Relaxed point defects in RuOsTe4 (P212121)

Each is one defect in a periodic cell, named by the atoms that it adds and removes. Nearby atoms may have rearranged, and its site needn't be the most stable one. Unless it was free, the lattice is the bulk crystal's, which may come from another functional.

One interstitial Ru atom (Os16Ru17Te64, charge -4), relaxed in r2SCAN+rVV10:
97
Lattice="0 13.0305 0 12.8431 6.5153 0 0 6.5153 -12.8925" pbc="T T T"
Te 1.2 12.115 -12.469
Te 2.355 8.59 -12.064
Te 7.3 11.823 -12.057
Te 8.764 15.071 -12.059
Te 2.35 15.107 -12.046
Te 0.864 18.345 -12.035
Te 7.269 18.349 -12.048
Te 8.777 21.574 -12.043
Os 3.389 10.929 -11.327
Os 9.64 10.909 -11.24
Ru 12.839 14.146 -11.217
Ru 6.439 14.184 -11.245
Os 3.218 17.44 -11.232
Os 9.573 17.431 -11.243
Ru 6.424 20.686 -11.226
Ru 12.829 20.736 -11.243
Te 5.637 10.081 -10.489
Te 10.455 13.324 -10.493
Te 4.069 13.365 -10.491
Te 5.593 16.606 -10.5
Te 10.483 19.842 -10.493
Te 4.027 19.875 -10.509
Te 12.017 23.117 -10.487
Te 11.821 16.455 -10.337
Ru 0.987 11.323 -10.232
Te 0.811 6.827 -8.829
Te 2.447 10.021 -8.773
Te 8.815 10.092 -8.841
Te 0.813 13.326 -8.791
Te 7.237 13.344 -8.845
Te 2.377 16.598 -8.843
Te 8.774 16.602 -8.821
Te 7.237 19.853 -8.84
Os 3.212 7.62 -8.093
Ru 6.443 10.919 -8.095
Ru 12.836 10.928 -8.103
Os 9.609 14.147 -8.093
Os 3.214 14.173 -8.077
Ru 6.402 17.421 -8.102
Os 9.606 20.682 -8.098
Ru 12.692 17.431 -7.86
Te 5.556 8.565 -7.288
Te 10.486 11.809 -7.28
Te 5.547 15.082 -7.292
Te 4.064 18.301 -7.294
Te 11.941 21.635 -7.273
Te 4.093 11.826 -7.241
Te 11.948 15.066 -7.238
Te 10.426 18.342 -7.227
Te 0.859 4.466 -5.624
Te 2.339 7.71 -5.599
Te 8.758 7.734 -5.586
Te 7.273 10.988 -5.601
Te 2.331 14.233 -5.592
Te 8.761 14.235 -5.596
Te 7.271 17.509 -5.612
Te 0.873 10.975 -5.543
Ru 3.215 5.363 -4.825
Os 6.412 8.635 -4.791
Ru 3.212 11.906 -4.753
Ru 9.605 11.886 -4.804
Os 6.419 15.147 -4.8
Os 12.839 15.124 -4.769
Ru 9.598 18.417 -4.766
Os 12.831 21.66 -4.782
Te 5.585 6.206 -4.057
Te 11.976 12.72 -4.102
Te 4.032 15.967 -4.057
Te 4.031 9.466 -4.036
Te 10.456 9.468 -4.03
Te 5.59 12.727 -4.036
Te 10.455 15.98 -4.032
Te 11.998 19.235 -4.023
Te 2.393 6.225 -2.501
Te 0.827 2.943 -2.415
Te 8.82 6.217 -2.382
Te 0.823 9.459 -2.38
Te 7.249 9.462 -2.39
Te 2.371 12.718 -2.382
Te 8.807 12.707 -2.396
Te 7.251 15.972 -2.404
Os 12.807 11.889 -1.781
Os 6.442 5.378 -1.672
Ru 3.221 15.133 -1.664
Ru 9.622 15.146 -1.65
Ru 3.219 8.635 -1.649
Ru 9.643 8.64 -1.636
Os 6.415 11.893 -1.644
Os 12.832 18.403 -1.624
Te 4.141 4.432 -0.907
Te 5.553 7.72 -0.831
Te 11.986 7.736 -0.813
Te 4.077 10.978 -0.837
Te 10.535 10.976 -0.819
Te 5.556 14.245 -0.829
Te 11.949 14.234 -0.849
Te 10.499 17.486 -0.834

One interstitial Ru atom (Os16Ru17Te64, charge +1, atomic moments summing to 0.9 μB), relaxed in r2SCAN+rVV10:
97
Lattice="0 13.0305 0 12.8431 6.5153 0 0 6.5153 -12.8925" pbc="T T T"
Ru 3.265 19.612 -12.748
Te 2.176 8.744 -12.114
Te 2.352 15.06 -12.064
Te 8.78 15.066 -12.062
Te 0.892 18.375 -12.096
Te 8.787 21.59 -12.061
Te 7.278 11.803 -12.047
Te 0.849 11.852 -12.041
Te 7.306 18.334 -12.043
Ru 12.802 14.21 -11.251
Os 3.232 10.932 -11.225
Os 9.646 10.912 -11.243
Ru 0.002 14.184 -11.233
Ru 6.436 14.152 -11.234
Os 3.298 17.354 -11.207
Os 9.644 17.424 -11.24
Ru 6.464 20.663 -11.199
Te 5.609 10.078 -10.492
Te 4.044 13.36 -10.495
Te 10.443 13.356 -10.504
Te 5.663 16.569 -10.48
Te 12.013 16.628 -10.493
Te 10.457 19.876 -10.508
Te 12.027 23.124 -10.498
Te 4.157 19.767 -10.369
Te 0.813 6.853 -8.859
Te 2.404 10.107 -8.824
Te 8.826 10.103 -8.833
Te 7.241 13.346 -8.83
Te 0.821 13.36 -8.831
Te 2.408 16.597 -8.81
Te 8.832 16.613 -8.827
Te 7.269 19.86 -8.81
Ru 0.01 4.404 -8.123
Os 3.204 7.655 -8.104
Ru 0.005 10.917 -8.11
Ru 6.426 10.905 -8.103
Os 3.216 14.156 -8.094
Os 9.629 14.162 -8.106
Ru 6.438 17.42 -8.096
Os 9.643 20.683 -8.104
Te 5.565 8.566 -7.288
Te 4.076 11.81 -7.264
Te 10.499 11.813 -7.286
Te 5.567 15.076 -7.286
Te 11.979 15.087 -7.3
Te 4.08 18.322 -7.262
Te 10.498 18.33 -7.28
Te 11.987 21.609 -7.305
Te 0.858 4.486 -5.622
Te 2.347 7.723 -5.606
Te 8.778 7.723 -5.604
Te 0.863 10.994 -5.616
Te 7.293 10.989 -5.616
Te 2.351 14.235 -5.601
Te 8.777 14.238 -5.602
Te 7.285 17.502 -5.609
Ru 3.21 5.384 -4.79
Os 6.424 8.635 -4.792
Ru 3.223 11.886 -4.765
Ru 9.641 11.897 -4.791
Os 6.421 15.151 -4.781
Os 12.84 15.156 -4.8
Ru 9.626 18.409 -4.792
Os 12.837 21.674 -4.808
Te 5.607 6.192 -4.067
Te 4.027 9.439 -4.071
Te 10.444 9.452 -4.073
Te 5.618 12.701 -4.053
Te 12.028 12.714 -4.067
Te 4.022 15.979 -4.082
Te 10.446 15.963 -4.07
Te 12.006 19.228 -4.09
Te 0.772 2.959 -2.42
Te 2.387 6.192 -2.396
Te 8.812 6.193 -2.394
Te 7.259 9.438 -2.403
Te 0.81 9.454 -2.406
Te 8.833 12.711 -2.402
Te 2.319 12.775 -2.418
Te 7.254 15.979 -2.405
Os 6.426 5.37 -1.663
Ru 3.197 8.623 -1.67
Ru 9.63 8.633 -1.667
Os 6.466 11.869 -1.667
Os 12.841 11.909 -1.658
Ru 9.628 15.149 -1.665
Ru 3.145 15.198 -1.701
Os 12.809 18.415 -1.693
Te 11.956 7.733 -0.856
Te 4.199 10.867 -0.851
Te 10.49 10.981 -0.853
Te 10.481 17.489 -0.857
Te 4.078 4.475 -0.846
Te 5.58 7.722 -0.84
Te 5.54 14.215 -0.811
Te 11.989 14.266 -0.837

One interstitial Ru atom (Os16Ru17Te64, charge +3, atomic moments summing to 0.9 μB), loosely relaxed in r2SCAN+rVV10:
97
Lattice="0 13.0305 0 12.8431 6.5153 0 0 6.5153 -12.8925" pbc="T T T"
Te 2.348 8.308 -12.182
Te 0.966 11.999 -12.167
Te 7.302 11.837 -12.072
Te 2.36 15.106 -12.073
Te 8.74 15.075 -12.086
Te 0.836 18.294 -12.055
Te 7.239 18.362 -12.062
Te 8.766 21.581 -12.074
Os 3.337 11.048 -11.322
Ru 0 14.186 -11.25
Os 9.552 17.433 -11.251
Os 9.626 10.899 -11.245
Ru 12.801 14.134 -11.211
Ru 6.43 14.175 -11.246
Os 3.209 17.436 -11.237
Ru 6.407 20.69 -11.234
Ru 1.183 9.983 -10.684
Te 5.641 10.121 -10.499
Te 10.391 13.312 -10.511
Te 4.069 13.413 -10.524
Te 5.595 16.614 -10.507
Te 4.06 19.846 -10.455
Te 10.443 19.876 -10.522
Te 12.002 23.116 -10.486
Te 11.637 16.413 -10.319
Te 0.812 6.794 -8.799
Te 8.824 10.087 -8.828
Te 0.802 13.34 -8.839
Te 7.236 13.355 -8.834
Te 2.398 16.604 -8.831
Te 8.745 16.613 -8.805
Te 7.234 19.869 -8.832
Te 2.476 10.049 -8.54
Ru 0.003 4.372 -8.1
Os 3.219 7.617 -8.072
Ru 0.004 10.845 -8.14
Ru 6.435 10.919 -8.1
Os 3.206 14.142 -8.119
Os 9.628 14.158 -8.112
Ru 6.402 17.423 -8.102
Os 9.634 20.663 -8.115
Te 5.582 8.557 -7.282
Te 10.493 11.8 -7.283
Te 11.979 15.04 -7.253
Te 5.554 15.085 -7.294
Te 4.072 18.298 -7.265
Te 10.477 18.313 -7.283
Te 11.976 21.579 -7.282
Te 4.16 11.881 -7.228
Te 0.866 4.47 -5.606
Te 2.376 7.707 -5.565
Te 8.789 7.723 -5.602
Te 0.86 10.992 -5.597
Te 7.3 10.988 -5.608
Te 2.352 14.243 -5.602
Te 8.782 14.24 -5.6
Te 7.281 17.507 -5.614
Ru 3.223 5.368 -4.781
Os 0.012 8.628 -4.789
Os 6.433 8.64 -4.796
Ru 3.222 11.904 -4.786
Ru 9.636 11.896 -4.792
Os 0.001 15.151 -4.785
Os 6.424 15.151 -4.799
Ru 9.638 18.406 -4.79
Te 5.62 6.198 -4.074
Te 4.045 9.46 -4.061
Te 10.449 9.452 -4.063
Te 5.617 12.708 -4.06
Te 12.024 12.708 -4.074
Te 4.036 15.966 -4.076
Te 10.457 15.961 -4.064
Te 12.017 19.232 -4.068
Te 0.819 2.945 -2.387
Te 2.415 6.214 -2.416
Te 8.824 6.208 -2.402
Te 0.823 9.456 -2.39
Te 7.24 9.461 -2.397
Te 2.387 12.707 -2.409
Te 8.823 12.712 -2.399
Te 7.256 15.977 -2.41
Os 0.023 5.398 -1.665
Os 6.44 5.39 -1.676
Ru 9.631 8.646 -1.658
Ru 3.218 8.652 -1.662
Os -0.001 11.9 -1.664
Os 6.429 11.911 -1.661
Ru 3.225 15.155 -1.673
Ru 9.632 15.155 -1.671
Te 4.12 4.482 -0.905
Te 5.576 7.748 -0.853
Te 4.073 11.002 -0.854
Te 5.59 14.27 -0.855
Te 11.976 14.274 -0.856
Te 10.479 17.499 -0.862
Te 11.966 7.733 -0.849
Te 10.49 10.996 -0.848

One interstitial Ru atom (Os16Ru17Te64, charge -1, atomic moments summing to 0.7 μB), relaxed in r2SCAN+rVV10:
97
Lattice="0 13.0305 0 12.8431 6.5153 0 0 6.5153 -12.8925" pbc="T T T"
Ru 3.227 19.563 -12.853
Te 2.175 8.731 -12.139
Te 2.344 15.063 -12.064
Te 8.781 15.07 -12.06
Te 0.919 18.383 -12.093
Te 8.786 21.591 -12.064
Te 0.854 11.848 -12.046
Te 7.274 11.812 -12.049
Te 7.313 18.341 -12.04
Os 3.232 10.934 -11.224
Os 9.623 10.915 -11.245
Ru 0.004 14.173 -11.229
Ru 6.441 14.16 -11.235
Ru 12.794 14.209 -11.243
Os 3.282 17.34 -11.187
Os 9.644 17.43 -11.238
Ru 6.483 20.676 -11.203
Te 5.605 10.074 -10.492
Te 10.444 13.346 -10.502
Te 4.045 13.356 -10.497
Te 5.655 16.573 -10.473
Te 12.014 16.624 -10.492
Te 10.464 19.878 -10.502
Te 12.025 23.133 -10.506
Te 4.144 19.763 -10.418
Te 0.825 6.838 -8.874
Te 2.402 10.099 -8.837
Te 8.825 10.094 -8.835
Te 7.24 13.348 -8.834
Te 0.819 13.351 -8.834
Te 2.401 16.598 -8.804
Te 8.829 16.612 -8.829
Te 7.266 19.855 -8.816
Ru 0.006 4.403 -8.111
Os 3.201 7.66 -8.109
Ru 0.006 10.913 -8.106
Ru 6.429 10.909 -8.103
Os 3.21 14.156 -8.095
Os 9.629 14.162 -8.106
Ru 6.44 17.42 -8.089
Os 9.641 20.679 -8.097
Te 5.563 8.568 -7.295
Te 4.078 11.808 -7.268
Te 10.497 11.811 -7.284
Te 5.558 15.077 -7.285
Te 11.985 15.078 -7.302
Te 4.083 18.332 -7.268
Te 10.503 18.327 -7.276
Te 11.984 21.609 -7.308
Te 0.863 4.487 -5.622
Te 2.358 7.73 -5.606
Te 8.776 7.723 -5.602
Te 0.863 10.994 -5.613
Te 7.284 10.998 -5.611
Te 2.351 14.237 -5.604
Te 8.783 14.242 -5.599
Te 7.286 17.5 -5.602
Ru 3.213 5.386 -4.792
Os 0.002 8.639 -4.8
Os 6.425 8.636 -4.797
Ru 3.222 11.886 -4.772
Ru 9.638 11.898 -4.789
Os 6.426 15.145 -4.793
Ru 9.627 18.408 -4.792
Os 12.833 21.676 -4.813
Te 5.604 6.198 -4.064
Te 4.035 9.452 -4.054
Te 10.445 9.454 -4.065
Te 12.024 12.717 -4.064
Te 4.035 15.981 -4.086
Te 10.455 15.969 -4.055
Te 12.003 19.236 -4.087
Te 5.602 12.712 -4.03
Te 0.775 2.967 -2.42
Te 2.391 6.195 -2.394
Te 8.814 6.187 -2.393
Te 7.26 9.436 -2.403
Te 0.817 9.466 -2.403
Te 8.835 12.72 -2.398
Te 2.303 12.816 -2.441
Te 7.242 15.959 -2.388
Os 6.428 5.381 -1.666
Ru 3.198 8.619 -1.673
Ru 9.631 8.63 -1.664
Os 6.482 11.861 -1.659
Os 12.836 11.907 -1.659
Ru 9.649 15.147 -1.655
Ru 3.151 15.236 -1.716
Os 12.795 18.415 -1.691
Te 10.494 10.98 -0.851
Te 4.091 4.475 -0.841
Te 5.572 7.717 -0.836
Te 11.955 7.73 -0.85
Te 4.232 10.835 -0.795
Te 5.507 14.202 -0.789
Te 11.994 14.262 -0.834
Te 10.49 17.487 -0.842

One interstitial Ru atom (Os16Ru17Te64, charge -3, atomic moments summing to 0.7 μB), relaxed in r2SCAN+rVV10:
97
Lattice="0 13.0305 0 12.8431 6.5153 0 0 6.5153 -12.8925" pbc="T T T"
Te 1.201 12.124 -12.474
Te 2.357 8.586 -12.063
Te 7.307 11.828 -12.056
Te 8.761 15.073 -12.057
Te 2.348 15.11 -12.048
Te 0.869 18.343 -12.037
Te 7.27 18.347 -12.048
Te 8.775 21.577 -12.045
Os 3.388 10.93 -11.321
Os 9.645 10.911 -11.24
Ru 12.835 14.142 -11.215
Ru 6.433 14.182 -11.241
Os 3.224 17.437 -11.231
Os 9.582 17.428 -11.242
Ru 6.422 20.683 -11.228
Ru 12.822 20.734 -11.237
Te 5.645 10.082 -10.489
Te 10.448 13.33 -10.492
Te 4.062 13.37 -10.491
Te 5.599 16.608 -10.497
Te 4.027 19.871 -10.505
Te 10.469 19.851 -10.492
Te 12.023 23.12 -10.488
Te 11.832 16.457 -10.344
Ru 0.995 11.333 -10.228
Te 0.816 6.822 -8.831
Te 2.461 10.018 -8.778
Te 8.814 10.094 -8.84
Te 0.811 13.342 -8.785
Te 7.237 13.345 -8.842
Te 2.376 16.599 -8.843
Te 8.775 16.604 -8.822
Te 7.235 19.854 -8.84
Os 3.214 7.619 -8.09
Ru 6.442 10.92 -8.094
Ru 12.832 10.929 -8.1
Os 9.608 14.15 -8.089
Os 3.218 14.173 -8.073
Ru 6.404 17.421 -8.098
Os 9.6 20.684 -8.093
Ru 12.689 17.427 -7.878
Te 5.56 8.565 -7.289
Te 10.482 11.81 -7.279
Te 5.553 15.08 -7.291
Te 4.064 18.299 -7.294
Te 11.935 21.637 -7.27
Te 4.095 11.826 -7.241
Te 11.951 15.063 -7.242
Te 10.426 18.343 -7.231
Te 0.862 4.466 -5.625
Te 2.336 7.711 -5.6
Te 8.755 7.734 -5.582
Te 0.87 10.979 -5.552
Te 7.278 10.988 -5.603
Te 2.328 14.232 -5.59
Te 8.756 14.234 -5.594
Te 7.275 17.506 -5.609
Ru 3.218 5.37 -4.82
Os 6.407 8.641 -4.785
Ru 3.213 11.905 -4.752
Ru 9.609 11.891 -4.798
Os 12.835 15.132 -4.768
Os 6.413 15.151 -4.793
Ru 9.605 18.419 -4.764
Os 12.824 21.666 -4.779
Te 5.595 6.198 -4.063
Te 11.988 12.715 -4.109
Te 4.02 15.963 -4.064
Te 4.019 9.457 -4.045
Te 10.445 9.463 -4.034
Te 5.598 12.716 -4.045
Te 10.444 15.972 -4.042
Te 12.008 19.229 -4.029
Te 2.398 6.219 -2.494
Te 0.821 2.94 -2.412
Te 8.824 6.208 -2.376
Te 0.821 9.454 -2.376
Te 7.246 9.454 -2.384
Te 2.375 12.713 -2.379
Te 8.81 12.699 -2.386
Te 7.245 15.965 -2.396
Os 12.802 11.89 -1.783
Os 6.441 5.38 -1.673
Ru 3.22 8.637 -1.653
Ru 3.217 15.135 -1.668
Ru 9.621 15.148 -1.655
Ru 9.641 8.637 -1.638
Os 6.415 11.895 -1.649
Os 12.833 18.405 -1.628
Te 4.14 4.429 -0.904
Te 11.953 14.239 -0.851
Te 5.559 7.725 -0.832
Te 11.991 7.739 -0.814
Te 4.071 10.98 -0.838
Te 10.529 10.976 -0.822
Te 5.557 14.245 -0.83
Te 10.496 17.487 -0.837

One interstitial Os atom (Os17Ru16Te64, charge +2), loosely relaxed in r2SCAN+rVV10:
97
Lattice="0 13.0305 0 12.8431 6.5153 0 0 6.5153 -12.8925" pbc="T T T"
Os 3.254 19.594 -12.767
Te 2.164 8.741 -12.082
Te 2.356 15.07 -12.068
Te 8.782 15.068 -12.063
Te 0.875 18.392 -12.126
Te 8.793 21.589 -12.054
Te 7.288 11.803 -12.043
Te 0.848 11.856 -12.044
Te 7.313 18.334 -12.038
Os 3.229 10.931 -11.226
Os 9.663 10.907 -11.239
Ru 0.007 14.196 -11.24
Ru 6.435 14.153 -11.235
Ru 12.792 14.215 -11.249
Os 3.309 17.374 -11.211
Os 9.645 17.426 -11.24
Ru 6.476 20.668 -11.189
Te 5.614 10.085 -10.488
Te 4.047 13.363 -10.495
Te 10.437 13.355 -10.502
Te 5.667 16.567 -10.472
Te 12.012 16.633 -10.49
Te 10.464 19.878 -10.506
Te 12.03 23.116 -10.486
Te 4.182 19.771 -10.36
Te 0.817 6.849 -8.859
Te 2.399 10.104 -8.816
Te 8.826 10.106 -8.827
Te 7.249 13.349 -8.83
Te 0.817 13.363 -8.833
Te 2.411 16.602 -8.813
Te 8.834 16.611 -8.827
Te 7.271 19.854 -8.8
Ru 0.008 4.406 -8.127
Os 3.207 7.653 -8.104
Ru 0.004 10.921 -8.109
Ru 6.425 10.915 -8.1
Os 3.213 14.162 -8.095
Os 9.635 14.165 -8.105
Ru 6.44 17.413 -8.089
Os 9.639 20.682 -8.103
Te 5.567 8.571 -7.29
Te 4.07 11.813 -7.267
Te 10.498 11.815 -7.282
Te 5.569 15.07 -7.283
Te 11.983 15.089 -7.3
Te 4.085 18.322 -7.26
Te 10.496 18.33 -7.281
Te 11.981 21.61 -7.306
Te 0.857 4.488 -5.623
Te 2.347 7.719 -5.609
Te 8.777 7.726 -5.603
Te 0.867 10.992 -5.618
Te 7.293 10.99 -5.614
Te 2.349 14.237 -5.602
Te 8.781 14.24 -5.602
Te 7.288 17.504 -5.607
Ru 3.211 5.38 -4.789
Os -0.001 8.638 -4.8
Os 6.422 8.635 -4.795
Ru 3.226 11.89 -4.764
Ru 9.637 11.897 -4.788
Os 6.423 15.152 -4.772
Ru 9.625 18.412 -4.794
Os 12.835 21.678 -4.814
Te 5.608 6.193 -4.065
Te 4.024 9.437 -4.078
Te 10.442 9.454 -4.074
Te 12.025 12.714 -4.072
Te 4.019 15.981 -4.075
Te 10.448 15.967 -4.075
Te 12.004 19.23 -4.103
Te 5.621 12.703 -4.048
Te 0.769 2.955 -2.428
Te 2.389 6.185 -2.397
Te 8.808 6.196 -2.394
Te 7.259 9.426 -2.406
Te 0.801 9.453 -2.408
Te 8.838 12.712 -2.402
Te 2.293 12.771 -2.427
Te 7.256 15.988 -2.418
Os 0.002 5.39 -1.662
Os 6.424 5.352 -1.658
Ru 3.194 8.62 -1.671
Ru 9.627 8.636 -1.667
Os 6.479 11.856 -1.666
Ru 3.134 15.179 -1.695
Ru 9.611 15.155 -1.668
Os 12.794 18.417 -1.707
Te 11.946 7.734 -0.861
Te 4.218 10.856 -0.873
Te 10.491 10.983 -0.852
Te 10.474 17.491 -0.862
Te 4.078 4.468 -0.838
Te 5.576 7.713 -0.839
Te 5.553 14.192 -0.788
Te 11.981 14.263 -0.843

One interstitial Os atom (Os17Ru16Te64, charge +4), loosely relaxed in r2SCAN+rVV10:
97
Lattice="0 13.0305 0 12.8431 6.5153 0 0 6.5153 -12.8925" pbc="T T T"
Te 7.663 12.055 -12.166
Te 2.322 8.52 -12.066
Os 5.157 11.902 -12.087
Te 2.314 15.111 -12.087
Te 8.816 15.12 -12.058
Te 7.286 18.358 -12.054
Te 8.787 21.595 -12.056
Te 0.792 11.811 -12.049
Te 0.85 18.345 -12.045
Ru 0 7.655 -11.231
Os 3.114 10.846 -11.209
Os 9.689 10.918 -11.233
Ru 0.012 14.168 -11.232
Ru 6.444 14.188 -11.241
Os 3.206 17.431 -11.241
Os 9.631 17.448 -11.234
Ru 6.41 20.705 -11.244
Te 10.49 13.374 -10.47
Te 11.996 16.603 -10.481
Te 5.608 16.662 -10.49
Te 4.026 19.861 -10.5
Te 10.456 19.886 -10.499
Te 12.054 23.115 -10.487
Te 5.551 9.999 -10.374
Te 4.009 13.563 -10.416
Te 0.808 6.837 -8.82
Te 2.357 10.067 -8.786
Te 8.837 10.103 -8.817
Te 0.795 13.356 -8.813
Te 7.239 13.353 -8.805
Te 2.391 16.631 -8.812
Te 8.825 16.624 -8.817
Te 7.23 19.87 -8.825
Os 3.209 7.649 -8.111
Ru 6.422 10.903 -8.101
Ru 12.842 10.91 -8.101
Os 3.196 14.169 -8.067
Os 9.628 14.163 -8.101
Ru 6.423 17.424 -8.101
Ru 12.829 17.424 -8.1
Os 9.623 20.68 -8.108
Te 5.556 8.556 -7.271
Te 4.07 11.81 -7.279
Te 10.494 11.815 -7.268
Te 5.556 15.088 -7.277
Te 11.97 15.083 -7.285
Te 4.073 18.327 -7.283
Te 10.487 18.336 -7.272
Te 11.965 21.605 -7.293
Te 0.851 4.473 -5.617
Te 2.355 7.728 -5.609
Te 8.779 7.73 -5.6
Te 0.848 10.986 -5.61
Te 7.28 10.996 -5.609
Te 2.323 14.214 -5.589
Te 8.779 14.239 -5.593
Te 7.291 17.499 -5.616
Ru 3.2 5.386 -4.799
Os 6.423 8.641 -4.776
Ru 3.201 11.884 -4.791
Ru 9.623 11.894 -4.78
Os 12.842 15.145 -4.792
Os 6.421 15.154 -4.789
Ru 9.62 18.409 -4.783
Os 12.832 21.663 -4.799
Te 5.607 6.196 -4.09
Te 4.023 9.45 -4.067
Te 10.445 9.45 -4.067
Te 5.596 12.706 -4.067
Te 12.009 12.708 -4.078
Te 4.009 15.932 -4.119
Te 10.449 15.961 -4.069
Te 12.018 19.22 -4.07
Te 2.321 6.268 -2.464
Te 0.783 2.919 -2.406
Te 8.843 6.203 -2.412
Te 0.801 9.457 -2.399
Te 7.266 9.485 -2.419
Te 2.384 12.685 -2.406
Te 8.815 12.717 -2.392
Te 7.253 15.954 -2.402
Ru 3.191 8.64 -1.662
Ru 9.624 8.644 -1.661
Os 0.005 11.896 -1.662
Os 12.841 11.896 -1.671
Ru 3.168 15.112 -1.683
Ru 9.635 15.157 -1.661
Os 6.422 5.366 -1.616
Os 6.427 11.9 -1.649
Te 3.984 4.404 -1.191
Te 4.061 10.994 -0.851
Te 10.485 10.992 -0.854
Te 10.54 17.473 -0.87
Te 11.978 7.731 -0.837
Te 5.534 7.799 -0.846
Te 11.98 14.248 -0.839
Te 5.546 14.257 -0.834

One interstitial Os atom (Os17Ru16Te64, charge -2), loosely relaxed in r2SCAN+rVV10:
97
Lattice="0 13.0305 0 12.8431 6.5153 0 0 6.5153 -12.8925" pbc="T T T"
Os 3.222 19.559 -12.855
Te 2.148 8.748 -12.158
Te 7.276 11.813 -12.051
Te 2.338 15.07 -12.064
Te 8.778 15.075 -12.064
Te 0.922 18.394 -12.103
Te 8.792 21.595 -12.064
Te 0.864 11.851 -12.05
Te 7.326 18.347 -12.04
Os 3.236 10.941 -11.217
Os 9.62 10.918 -11.244
Ru 0.007 14.17 -11.229
Ru 6.445 14.163 -11.24
Ru 12.775 14.213 -11.242
Os 3.277 17.338 -11.177
Os 9.649 17.435 -11.241
Ru 6.507 20.685 -11.204
Te 5.607 10.069 -10.489
Te 10.437 13.348 -10.5
Te 4.049 13.357 -10.495
Te 5.654 16.569 -10.472
Te 12.016 16.625 -10.489
Te 10.47 19.878 -10.497
Te 12.021 23.124 -10.502
Te 4.168 19.748 -10.407
Te 0.833 6.828 -8.886
Te 2.391 10.092 -8.839
Te 8.816 10.096 -8.836
Te 0.818 13.348 -8.835
Te 7.244 13.343 -8.841
Te 2.396 16.6 -8.805
Te 8.83 16.609 -8.836
Te 7.27 19.848 -8.816
Ru 0.002 4.401 -8.11
Os 3.2 7.664 -8.104
Ru 0.001 10.917 -8.101
Ru 6.425 10.913 -8.097
Os 3.208 14.161 -8.095
Os 9.628 14.162 -8.103
Ru 6.444 17.417 -8.087
Os 9.639 20.683 -8.094
Te 5.561 8.569 -7.297
Te 4.071 11.807 -7.27
Te 10.496 11.812 -7.283
Te 5.558 15.074 -7.288
Te 11.988 15.075 -7.304
Te 4.089 18.335 -7.27
Te 10.499 18.329 -7.276
Te 11.979 21.609 -7.306
Te 0.864 4.486 -5.624
Te 2.356 7.731 -5.606
Te 8.777 7.724 -5.601
Te 0.871 10.992 -5.612
Te 7.285 10.998 -5.606
Te 2.352 14.234 -5.602
Te 8.781 14.243 -5.598
Te 7.289 17.501 -5.604
Ru 3.214 5.384 -4.797
Os 0.001 8.638 -4.802
Os 6.425 8.632 -4.8
Ru 3.229 11.882 -4.773
Ru 9.641 11.9 -4.789
Os 6.426 15.148 -4.798
Ru 9.627 18.408 -4.793
Os 12.834 21.674 -4.815
Te 5.6 6.199 -4.063
Te 10.45 9.458 -4.064
Te 12.025 12.72 -4.061
Te 4.04 15.986 -4.083
Te 10.458 15.972 -4.052
Te 12.001 19.239 -4.089
Te 4.037 9.453 -4.047
Te 5.602 12.721 -4.018
Te 0.778 2.969 -2.421
Te 2.393 6.191 -2.399
Te 8.806 6.187 -2.395
Te 7.259 9.431 -2.404
Te 0.812 9.473 -2.404
Te 8.84 12.726 -2.401
Te 2.28 12.836 -2.45
Te 7.246 15.962 -2.393
Os 6.424 5.379 -1.667
Ru 3.188 8.61 -1.673
Ru 9.63 8.627 -1.667
Os 6.501 11.854 -1.66
Os 12.836 11.905 -1.658
Ru 9.653 15.147 -1.654
Ru 3.158 15.242 -1.724
Os 12.772 18.409 -1.69
Te 11.944 7.726 -0.85
Te 10.498 10.979 -0.853
Te 4.096 4.469 -0.832
Te 5.559 7.709 -0.834
Te 4.26 10.815 -0.78
Te 5.503 14.187 -0.776
Te 11.991 14.259 -0.832
Te 10.484 17.486 -0.84
